Relaxed structures from a DFT study of an adlayer of NO on Ru/Si-terminated CsCl-type RuSi(110)

They can include metastable forms and reference structures, such as a clean host or a free molecule. Learned potentials proposed many of the starting structures, and made any amorphous part.

A slab (N13O13Ru32Si32), relaxed in rev-vdW-DF2 with the first 32 atoms held:
90
Lattice="10.1525 0 0 -3.3842 9.5719 0 0 0 22.5" pbc="T T F"
Ru 0.846 1.196 6
Si 3.384 1.196 6
Ru 5.922 1.196 6
Si 8.46 1.196 6
Si 0 3.59 6
Ru 2.538 3.59 6
Si 5.076 3.59 6
Ru 7.614 3.59 6
Ru -0.846 5.982 6
Si 1.692 5.982 6
Ru 4.23 5.982 6
Si 6.768 5.982 6
Si -1.692 8.375 6
Ru 0.846 8.375 6
Si 3.384 8.375 6
Ru 5.922 8.375 6
Si 0 0 8.072
Ru 2.538 0 8.072
Si 5.076 0 8.072
Ru 7.614 0 8.072
Ru -0.846 2.393 8.072
Si 1.692 2.393 8.072
Ru 4.23 2.393 8.072
Si 6.768 2.393 8.072
Si -1.692 4.786 8.072
Ru 0.846 4.786 8.072
Si 3.384 4.786 8.072
Ru 5.922 4.786 8.072
Ru -2.538 7.179 8.072
Si 0 7.179 8.072
Ru 2.538 7.179 8.072
Si 5.076 7.179 8.072
Si -1.667 8.265 10.022
Ru 0.814 8.348 10.038
Ru 5.89 1.2 10.081
Si 8.382 1.197 10.149
Si 0.048 3.576 10.126
Ru 2.523 3.643 10.083
Si 5.129 3.621 10.124
Ru 7.598 3.59 10.127
Si 1.656 5.996 10.125
Ru 4.222 6.049 10.098
Ru 6.012 8.347 10.112
Si 3.26 8.415 10.079
Ru -0.813 5.91 10.216
Si 6.762 5.908 10.177
Si 3.353 1.077 10.402
Ru 0.788 1.245 10.353
Ru 4.242 2.669 12.104
Si 3.588 4.912 12.059
Si 5.141 7.03 12.113
Ru 2.526 7.314 12.087
Ru -1.046 9.006 12.146
Ru 4.266 9.318 12.11
Si -1.249 4.583 12.219
Si 6.646 9.513 12.155
Si 1.721 2.435 12.283
Ru 1.282 4.894 12.411
Ru 7.505 6.76 12.384
Ru 8.753 2.238 12.521
Si 6.36 1.635 12.56
Ru 6.507 4.107 12.868
Si 0.094 6.953 12.901
Si 1.117 9.093 12.91
N 2.248 1.08 13.425
N 4.109 6.098 13.386
N 4.766 1.123 13.469
N -2.628 8.502 13.504
N 8.965 0.495 13.618
N 0.354 2.59 13.606
N 3.306 8.479 13.661
N 4.832 3.66 13.83
N -1.219 6.336 13.904
O -1.067 4.96 13.967
N 6.608 5.713 13.96
N 7.717 3.073 14.075
O 5.963 1.356 14.242
N 1.492 4.87 14.209
N 0.883 7.987 14.323
O 2.349 1.03 14.626
O 3.952 6.083 14.629
O -2.663 8.57 14.726
O 9.027 0.324 14.82
O 0.414 2.534 14.81
O 3.448 8.357 14.822
O 4.424 3.736 14.935
O 6.396 6.003 15.077
O 7.78 2.931 15.24
O 1.521 4.87 15.361
O 1.164 7.83 15.494

A slab (N14O14Ru32Si32), relaxed in rev-vdW-DF2 with the first 32 atoms held:
92
Lattice="10.1525 0 0 -3.3842 9.5719 0 0 0 22.5" pbc="T T F"
Ru 0.846 1.196 6
Si 3.384 1.196 6
Ru 5.922 1.196 6
Si 8.46 1.196 6
Si 0 3.59 6
Ru 2.538 3.59 6
Si 5.076 3.59 6
Ru 7.614 3.59 6
Ru -0.846 5.982 6
Si 1.692 5.982 6
Ru 4.23 5.982 6
Si 6.768 5.982 6
Si -1.692 8.375 6
Ru 0.846 8.375 6
Si 3.384 8.375 6
Ru 5.922 8.375 6
Si 0 0 8.072
Ru 2.538 0 8.072
Si 5.076 0 8.072
Ru 7.614 0 8.072
Ru -0.846 2.393 8.072
Si 1.692 2.393 8.072
Ru 4.23 2.393 8.072
Si 6.768 2.393 8.072
Si -1.692 4.786 8.072
Ru 0.846 4.786 8.072
Si 3.384 4.786 8.072
Ru 5.922 4.786 8.072
Ru -2.538 7.179 8.072
Si 0 7.179 8.072
Ru 2.538 7.179 8.072
Si 5.076 7.179 8.072
Ru 0.837 1.177 10.149
Si 3.413 1.187 10.122
Ru 5.921 1.208 10.078
Si 8.435 1.233 10.128
Si -0.008 3.587 10.137
Si 5.083 3.595 10.142
Ru -0.856 5.963 10.149
Si 1.721 5.973 10.122
Ru 4.229 5.994 10.078
Si 6.743 6.019 10.127
Si -1.7 8.373 10.137
Si 3.391 8.38 10.141
Ru 2.575 3.546 10.161
Ru 7.593 3.615 10.219
Ru 0.883 8.332 10.161
Ru 5.9 8.402 10.218
Si 1.618 2.4 12.113
Si -0.074 7.186 12.113
Ru 7.515 0.188 12.235
Ru 4.313 2.336 12.2
Si 6.784 2.507 12.237
Si 3.461 4.688 12.153
Ru 0.95 4.772 12.201
Ru 5.823 4.973 12.233
Ru 2.622 7.121 12.2
Si 5.093 7.293 12.236
Si 1.769 9.474 12.152
Ru -0.742 9.559 12.201
Si 10.05 0.009 12.279
Si 8.357 4.795 12.279
Ru -0.721 2.351 12.356
Ru -2.413 7.137 12.355
N 2.732 2.309 13.549
N 7.285 3.818 13.504
N 1.039 7.095 13.548
N 5.594 8.604 13.503
N 1.201 0.159 13.582
N 2.385 4.67 13.645
N -0.491 4.943 13.582
N 0.694 9.456 13.644
N 5.493 2.075 13.958
N 3.8 6.86 13.957
N 6.761 0.785 14.098
N 5.067 5.574 14.097
N -0.62 2.313 14.184
N -2.312 7.1 14.184
O 1.222 0.185 14.786
O 2.686 2.162 14.754
O 7.329 3.884 14.751
O 2.31 4.758 14.847
O -0.471 4.97 14.786
O 0.993 6.948 14.754
O 5.64 8.668 14.75
O 0.62 9.544 14.845
O 5.335 2.606 15.006
O 3.641 7.391 15.006
O 7.222 0.824 15.178
O 5.53 5.614 15.176
O -0.253 2.34 15.278
O -1.94 7.127 15.276

A slab (N14O14Ru32Si32), relaxed in rev-vdW-DF2 with the first 32 atoms held:
92
Lattice="10.1525 0 0 -3.3842 9.5719 0 0 0 22.5" pbc="T T F"
Ru 0.846 1.196 6
Si 3.384 1.196 6
Ru 5.922 1.196 6
Si 8.46 1.196 6
Si 0 3.59 6
Ru 2.538 3.59 6
Si 5.076 3.59 6
Ru 7.614 3.59 6
Ru -0.846 5.982 6
Si 1.692 5.982 6
Ru 4.23 5.982 6
Si 6.768 5.982 6
Si -1.692 8.375 6
Ru 0.846 8.375 6
Si 3.384 8.375 6
Ru 5.922 8.375 6
Si 0 0 8.072
Ru 2.538 0 8.072
Si 5.076 0 8.072
Ru 7.614 0 8.072
Ru -0.846 2.393 8.072
Si 1.692 2.393 8.072
Ru 4.23 2.393 8.072
Si 6.768 2.393 8.072
Si -1.692 4.786 8.072
Ru 0.846 4.786 8.072
Si 3.384 4.786 8.072
Ru 5.922 4.786 8.072
Ru -2.538 7.179 8.072
Si 0 7.179 8.072
Ru 2.538 7.179 8.072
Si 5.076 7.179 8.072
Si -0.011 3.574 10.04
Ru 0.865 1.221 10.145
Si 8.439 1.175 10.134
Ru 2.538 3.643 10.128
Si 5.067 3.587 10.073
Ru -0.889 5.942 10.135
Si 6.781 5.989 10.08
Ru 4.208 6.056 10.146
Si -1.683 8.352 10.104
Si 3.378 8.384 10.116
Ru 5.959 8.401 10.13
Si 3.382 1.181 10.164
Ru 5.906 1.177 10.243
Ru 7.674 3.504 10.158
Ru 0.833 8.351 10.168
Si 1.688 5.978 10.291
Ru 5.953 4.777 11.947
Si 1.71 2.43 12.088
Si -0.07 7.145 12.055
Si -3.31 9.528 12.147
Ru 2.522 0.004 12.222
Ru 0.519 4.472 12.221
Si 5.182 7.131 12.221
Ru -2.511 7.182 12.235
Ru 9.278 2.154 12.348
Si 6.727 2.439 12.297
Ru 4.132 2.536 12.294
Si 8.313 4.729 12.338
Si 3.536 4.955 12.284
Ru 2.666 7.47 12.279
Si 5.116 0.113 12.365
Ru 4.435 9.456 12.423
N 2.128 4.879 13.454
N 4.725 5.808 13.456
N 0.994 6.896 13.461
N 6.23 1.117 13.581
N 1.597 1.416 13.591
N 7.259 3.681 13.6
N -1.776 5.952 13.704
N -2.998 8.557 13.678
N 0.46 9.39 13.701
N -0.243 3.525 13.784
N 8.774 0.948 13.854
N 3.528 8.182 13.859
N 4.071 2.709 14.106
O 2.153 4.92 14.67
O 4.859 5.518 14.72
O 0.893 6.798 14.675
O 6.224 1.163 14.821
O 1.576 1.396 14.801
O 7.043 3.788 14.815
O -1.903 5.936 14.91
O -2.844 8.596 14.876
O 0.385 9.395 14.902
O 8.885 0.923 15.03
O -0.23 3.61 14.962
O 3.53 8.114 15.04
O 3.87 2.752 15.239
N 6.081 6.538 15.791
O 6.012 6.129 16.84

A slab (N14O14Ru32Si32), relaxed in rev-vdW-DF2 with the first 32 atoms held:
92
Lattice="10.1525 0 0 -3.3842 9.5719 0 0 0 22.5" pbc="T T F"
Ru 0.846 1.196 6
Si 3.384 1.196 6
Ru 5.922 1.196 6
Si 8.46 1.196 6
Si 0 3.59 6
Ru 2.538 3.59 6
Si 5.076 3.59 6
Ru 7.614 3.59 6
Ru -0.846 5.982 6
Si 1.692 5.982 6
Ru 4.23 5.982 6
Si 6.768 5.982 6
Si -1.692 8.375 6
Ru 0.846 8.375 6
Si 3.384 8.375 6
Ru 5.922 8.375 6
Si 0 0 8.072
Ru 2.538 0 8.072
Si 5.076 0 8.072
Ru 7.614 0 8.072
Ru -0.846 2.393 8.072
Si 1.692 2.393 8.072
Ru 4.23 2.393 8.072
Si 6.768 2.393 8.072
Si -1.692 4.786 8.072
Ru 0.846 4.786 8.072
Si 3.384 4.786 8.072
Ru 5.922 4.786 8.072
Ru -2.538 7.179 8.072
Si 0 7.179 8.072
Ru 2.538 7.179 8.072
Si 5.076 7.179 8.072
Ru 5.891 1.182 10.03
Si 8.371 1.251 10.114
Si -0.048 3.596 10.138
Ru 7.634 3.592 10.08
Si 1.658 6.012 10.095
Si 6.775 5.974 10.149
Ru 0.818 8.347 10.095
Si -1.671 8.39 10.146
Si 3.313 8.429 10.137
Ru 5.968 8.387 10.126
Ru 0.936 1.192 10.191
Si 3.446 1.188 10.194
Ru 2.562 3.617 10.193
Si 5.128 3.551 10.163
Ru -0.832 5.946 10.169
Ru 4.214 6.08 10.247
Si 9.953 0.106 12.05
Ru 7.565 0.058 12.066
Si 1.568 2.481 12.122
Si 3.248 4.943 12.114
Si 0.006 7.085 12.142
Ru 4.446 2.368 12.208
Ru 9.311 2.375 12.23
Ru 6.036 4.743 12.171
Ru -2.451 7.147 12.193
Si 4.989 7.397 12.202
Ru 2.398 7.32 12.287
Ru -0.638 9.49 12.321
Ru 0.926 4.742 12.407
Si -1.642 4.684 12.467
Si 5.261 0.19 12.631
Si 6.877 2.443 12.963
N 4.308 4.207 13.348
N -2.51 9.007 13.286
N 2.684 1.822 13.354
N 6.088 6.499 13.406
N -1.308 6.096 13.664
N 3.794 7.355 13.706
N 7.414 4.034 13.923
N 0.994 7.49 14.008
N 9.398 2.032 14.247
N 1.181 4.591 14.231
N 0.069 8.727 14.162
N 5.774 0.421 14.511
O -2.731 9.076 14.54
O 2.684 1.907 14.601
O 4.309 4.237 14.598
O 6.095 6.55 14.636
N 6.444 1.729 14.675
N 8.833 0.178 14.845
O -1.354 6.173 14.876
O 3.902 7.297 14.891
O 1.167 6.85 15.022
O 7.259 4.416 15.076
O -0.611 2.695 15.206
O 1.58 4.213 15.24
O -0.356 8.907 15.252
O 2.282 9.343 15.528
O 6.685 2.063 15.813
O 8.634 0.192 15.969

A slab (N14O14Ru32Si32), relaxed in rev-vdW-DF2 with the first 32 atoms held:
92
Lattice="10.1525 0 0 -3.3842 9.5719 0 0 0 22.5" pbc="T T F"
Ru 0.846 1.196 6
Si 3.384 1.196 6
Ru 5.922 1.196 6
Si 8.46 1.196 6
Si 0 3.59 6
Ru 2.538 3.59 6
Si 5.076 3.59 6
Ru 7.614 3.59 6
Ru -0.846 5.982 6
Si 1.692 5.982 6
Ru 4.23 5.982 6
Si 6.768 5.982 6
Si -1.692 8.375 6
Ru 0.846 8.375 6
Si 3.384 8.375 6
Ru 5.922 8.375 6
Si 0 0 8.072
Ru 2.538 0 8.072
Si 5.076 0 8.072
Ru 7.614 0 8.072
Ru -0.846 2.393 8.072
Si 1.692 2.393 8.072
Ru 4.23 2.393 8.072
Si 6.768 2.393 8.072
Si -1.692 4.786 8.072
Ru 0.846 4.786 8.072
Si 3.384 4.786 8.072
Ru 5.922 4.786 8.072
Ru -2.538 7.179 8.072
Si 0 7.179 8.072
Ru 2.538 7.179 8.072
Si 5.076 7.179 8.072
Ru 5.954 8.389 10.04
Si 3.39 1.209 10.09
Si 8.487 1.213 10.084
Si -0.007 3.602 10.139
Si 5.075 3.601 10.106
Ru 4.275 5.935 10.085
Si 1.693 6 10.091
Si 6.719 6 10.093
Si 3.47 8.379 10.115
Ru 0.864 1.218 10.193
Ru 5.898 1.179 10.165
Ru 2.534 3.628 10.205
Ru 7.589 3.559 10.152
Ru -0.916 6.006 10.207
Si -1.71 8.382 10.23
Ru 0.801 8.384 10.157
Ru 2.624 7.149 12.005
Ru 7.724 0.021 12.086
Si 8.394 4.777 12.099
Si 6.708 9.466 12.053
Ru 2.701 0.278 12.249
Ru -0.831 2.415 12.224
Si 1.689 2.534 12.238
Si -0.023 7.344 12.209
Si 6.792 2.251 12.275
Ru 4.295 2.466 12.308
Si 3.465 4.866 12.309
Ru 0.858 4.998 12.272
Ru 7.103 6.95 12.302
Si 1.825 9.469 12.258
Ru 5.961 4.535 12.41
Si 4.839 7.305 12.928
N -1.363 7.299 13.472
N -2.379 9.352 13.485
N 6.022 0.911 13.613
N 2.383 3.892 13.566
N -0.701 4.81 13.581
N 0.883 8.565 13.634
N 0.519 2.204 13.674
N 7.878 2.637 13.69
N 1.653 6.339 13.698
N 3.281 1.366 13.769
N 6.719 5.726 13.843
N 5.194 3.396 13.859
N 4.248 5.838 13.948
N 4.825 8.762 13.962
O -1.298 7.341 14.679
O -2.443 9.272 14.698
O 6.078 0.843 14.833
O 2.333 3.895 14.795
O -0.688 4.699 14.788
O 0.868 8.634 14.843
O 3.19 1.368 14.943
O 0.49 2.331 14.863
O 7.923 2.635 14.89
O 1.575 6.303 14.873
O 5.21 3.317 15.034
O 6.847 5.7 15.02
O 4.974 9.282 15.04
O 4.158 5.73 15.157

A slab (N16O16Ru32Si32), relaxed in rev-vdW-DF2 with the first 32 atoms held:
96
Lattice="10.1525 0 0 -3.3842 9.5719 0 0 0 22.5" pbc="T T F"
Ru 0.846 1.196 6
Si 3.384 1.196 6
Ru 5.922 1.196 6
Si 8.46 1.196 6
Si 0 3.59 6
Ru 2.538 3.59 6
Si 5.076 3.59 6
Ru 7.614 3.59 6
Ru -0.846 5.982 6
Si 1.692 5.982 6
Ru 4.23 5.982 6
Si 6.768 5.982 6
Si -1.692 8.375 6
Ru 0.846 8.375 6
Si 3.384 8.375 6
Ru 5.922 8.375 6
Si 0 0 8.072
Ru 2.538 0 8.072
Si 5.076 0 8.072
Ru 7.614 0 8.072
Ru -0.846 2.393 8.072
Si 1.692 2.393 8.072
Ru 4.23 2.393 8.072
Si 6.768 2.393 8.072
Si -1.692 4.786 8.072
Ru 0.846 4.786 8.072
Si 3.384 4.786 8.072
Ru 5.922 4.786 8.072
Ru -2.538 7.179 8.072
Si 0 7.179 8.072
Ru 2.538 7.179 8.072
Si 5.076 7.179 8.072
Ru 0.846 1.196 10.042
Ru 2.538 3.589 10.042
Ru 4.23 5.982 10.042
Ru 5.922 8.375 10.042
Si 3.392 1.208 10.163
Si 8.453 1.185 10.164
Si -0.007 3.578 10.164
Si 5.084 3.601 10.163
Si 1.685 5.971 10.164
Si 6.776 5.994 10.163
Si -1.685 8.387 10.163
Si 3.377 8.364 10.164
Ru 5.923 1.196 10.324
Ru 7.615 3.59 10.324
Ru -0.847 5.983 10.324
Ru 0.846 8.376 10.324
Si 0 0 11.999
Si 1.692 2.393 12.001
Si 3.384 4.786 12.001
Si 5.077 7.179 12
Si 5.075 0.003 12.304
Ru 2.414 0.169 12.275
Ru -0.721 2.224 12.275
Si 6.767 2.395 12.304
Ru 4.106 2.562 12.274
Ru 0.971 4.617 12.274
Si -1.692 4.787 12.304
Ru 5.798 4.955 12.274
Ru 2.663 7.011 12.274
Si 0.002 7.179 12.304
Ru 7.49 7.348 12.275
Ru 4.355 9.403 12.275
N 7.061 1.148 13.655
N 4.785 1.25 13.657
N 8.752 3.539 13.656
N 6.476 3.643 13.657
N 0.294 5.931 13.656
N -1.981 6.035 13.657
N 1.987 8.327 13.655
N -0.29 8.426 13.656
N 1.626 1.086 14.075
N 0.067 1.304 14.076
N 3.316 3.485 14.074
N 1.76 3.695 14.074
N 5.01 5.879 14.074
N 3.454 6.093 14.075
N 6.704 8.268 14.076
N 5.144 8.487 14.076
O 4.7 1.173 14.855
O 7.146 1.227 14.853
O 6.391 3.565 14.855
O 8.837 3.618 14.854
O -2.066 5.957 14.855
O 0.38 6.009 14.854
O -0.375 8.348 14.854
O 2.071 8.406 14.853
O 2.109 1.042 15.166
O -0.415 1.351 15.168
O 3.801 3.441 15.164
O 1.276 3.74 15.165
O 5.495 5.833 15.165
O 2.971 6.139 15.167
O 7.186 8.223 15.167
O 4.663 8.533 15.168

A slab (N16O16Ru32Si32), relaxed in rev-vdW-DF2 with the first 32 atoms held:
96
Lattice="10.1525 0 0 -3.3842 9.5719 0 0 0 22.5" pbc="T T F"
Ru 0.846 1.196 6
Si 3.384 1.196 6
Ru 5.922 1.196 6
Si 8.46 1.196 6
Si 0 3.59 6
Ru 2.538 3.59 6
Si 5.076 3.59 6
Ru 7.614 3.59 6
Ru -0.846 5.982 6
Si 1.692 5.982 6
Ru 4.23 5.982 6
Si 6.768 5.982 6
Si -1.692 8.375 6
Ru 0.846 8.375 6
Si 3.384 8.375 6
Ru 5.922 8.375 6
Si 0 0 8.072
Ru 2.538 0 8.072
Si 5.076 0 8.072
Ru 7.614 0 8.072
Ru -0.846 2.393 8.072
Si 1.692 2.393 8.072
Ru 4.23 2.393 8.072
Si 6.768 2.393 8.072
Si -1.692 4.786 8.072
Ru 0.846 4.786 8.072
Si 3.384 4.786 8.072
Ru 5.922 4.786 8.072
Ru -2.538 7.179 8.072
Si 0 7.179 8.072
Ru 2.538 7.179 8.072
Si 5.076 7.179 8.072
Si 3.378 1.202 10.081
Si 5.073 3.536 10.057
Si 0.004 3.646 10.107
Ru 2.514 3.608 10.142
Si 1.686 5.988 10.081
Si 3.381 8.322 10.057
Si -1.689 8.432 10.106
Ru 0.821 8.393 10.141
Ru 0.821 1.201 10.184
Ru 5.933 1.204 10.157
Si 8.466 1.193 10.163
Ru 7.649 3.557 10.207
Ru -0.871 5.986 10.184
Ru 4.241 5.99 10.158
Si 6.774 5.979 10.162
Ru 5.957 8.343 10.207
Si 1.744 2.428 12.129
Ru 5.77 4.551 12.117
Si 0.051 7.213 12.13
Ru 4.078 9.34 12.116
Si 5.071 0.048 12.184
Si 10.011 0.08 12.216
Ru 4.186 2.369 12.185
Si 3.38 4.835 12.186
Si 8.317 4.866 12.216
Ru 2.493 7.158 12.186
Ru 2.651 0.114 12.307
Si 6.888 2.302 12.27
Ru -0.581 2.694 12.284
Ru 0.961 4.902 12.308
Si 5.196 7.088 12.27
Ru -2.275 7.478 12.283
N 8.164 1.381 13.377
N 6.47 6.165 13.376
N 5.664 1.455 13.506
N 7.444 3.717 13.542
N 3.97 6.241 13.506
N 5.752 8.504 13.542
N 0.345 1.159 13.642
N 2.674 1.861 13.599
N -1.348 5.944 13.642
N 0.982 6.647 13.599
N 4.829 3.737 13.662
N 2.411 4.296 13.672
N 3.137 8.525 13.662
N 0.718 9.083 13.671
N -0.076 3.828 13.795
N -1.769 8.612 13.795
O 8.102 1.375 14.604
O 6.408 6.16 14.603
O 5.636 1.465 14.731
O 3.942 6.252 14.732
O 0.212 1.196 14.832
O 2.73 1.849 14.823
O 7.377 3.731 14.754
O 4.806 3.806 14.835
O -1.482 5.981 14.832
O 1.038 6.636 14.824
O 5.685 8.519 14.754
O 3.116 8.593 14.835
O 2.405 4.39 14.868
O 0.711 9.176 14.867
O -0.077 3.775 14.97
O -1.771 8.561 14.97

A slab (N16O16Ru32Si32), relaxed in rev-vdW-DF2 with the first 32 atoms held:
96
Lattice="10.1525 0 0 -3.3842 9.5719 0 0 0 22.5" pbc="T T F"
Ru 0.846 1.196 6
Si 3.384 1.196 6
Ru 5.922 1.196 6
Si 8.46 1.196 6
Si 0 3.59 6
Ru 2.538 3.59 6
Si 5.076 3.59 6
Ru 7.614 3.59 6
Ru -0.846 5.982 6
Si 1.692 5.982 6
Ru 4.23 5.982 6
Si 6.768 5.982 6
Si -1.692 8.375 6
Ru 0.846 8.375 6
Si 3.384 8.375 6
Ru 5.922 8.375 6
Si 0 0 8.072
Ru 2.538 0 8.072
Si 5.076 0 8.072
Ru 7.614 0 8.072
Ru -0.846 2.393 8.072
Si 1.692 2.393 8.072
Ru 4.23 2.393 8.072
Si 6.768 2.393 8.072
Si -1.692 4.786 8.072
Ru 0.846 4.786 8.072
Si 3.384 4.786 8.072
Ru 5.922 4.786 8.072
Ru -2.538 7.179 8.072
Si 0 7.179 8.072
Ru 2.538 7.179 8.072
Si 5.076 7.179 8.072
Si 3.392 1.138 10.045
Si 8.453 1.256 10.045
Si 1.699 5.924 10.045
Si 6.761 6.041 10.045
Si 0 3.59 10.078
Si -1.692 8.376 10.078
Ru 0.846 1.197 10.165
Ru 5.923 1.197 10.185
Ru 2.554 3.576 10.18
Si 5.077 3.59 10.168
Ru 7.599 3.604 10.18
Ru -0.846 5.983 10.165
Ru 4.231 5.983 10.185
Ru 0.862 8.362 10.18
Si 3.385 8.376 10.168
Ru 5.907 8.39 10.18
Ru 7.791 0.329 12.14
Ru 4.054 2.065 12.14
Ru 6.099 5.115 12.14
Ru 2.362 6.851 12.14
Si 0.023 0.031 12.21
Si 1.67 2.363 12.209
Ru -0.791 2.515 12.246
Ru 0.792 4.665 12.246
Si -1.669 4.817 12.21
Si -0.022 7.149 12.21
Ru -2.483 7.302 12.247
Ru -0.901 9.451 12.246
Si 6.572 2.557 12.28
Si 3.581 4.623 12.28
Si 4.88 7.343 12.281
Si 1.889 9.409 12.28
N 5.077 3.59 13.316
N 3.385 8.376 13.316
N 0.847 1.197 13.55
N 5.923 1.197 13.56
N 2.582 3.548 13.56
N 7.572 3.632 13.56
N -0.846 5.983 13.55
N 4.231 5.983 13.56
N 0.89 8.334 13.56
N 5.881 8.418 13.56
N 3.387 1.071 13.703
N 8.458 1.323 13.703
N 1.695 5.858 13.703
N 6.766 6.108 13.703
N 0.001 3.59 13.757
N -1.691 8.376 13.758
O 5.077 3.59 14.551
O 3.385 8.376 14.551
O 0.847 1.197 14.782
O 5.923 1.197 14.775
O 2.637 3.512 14.777
O 7.518 3.667 14.777
O -0.846 5.983 14.782
O 4.23 5.982 14.775
O 0.945 8.299 14.777
O 5.826 8.454 14.777
O 3.4 1.145 14.874
O 8.446 1.249 14.874
O 0.001 3.59 14.932
O 1.707 5.931 14.874
O 6.753 6.035 14.875
O -1.691 8.376 14.932
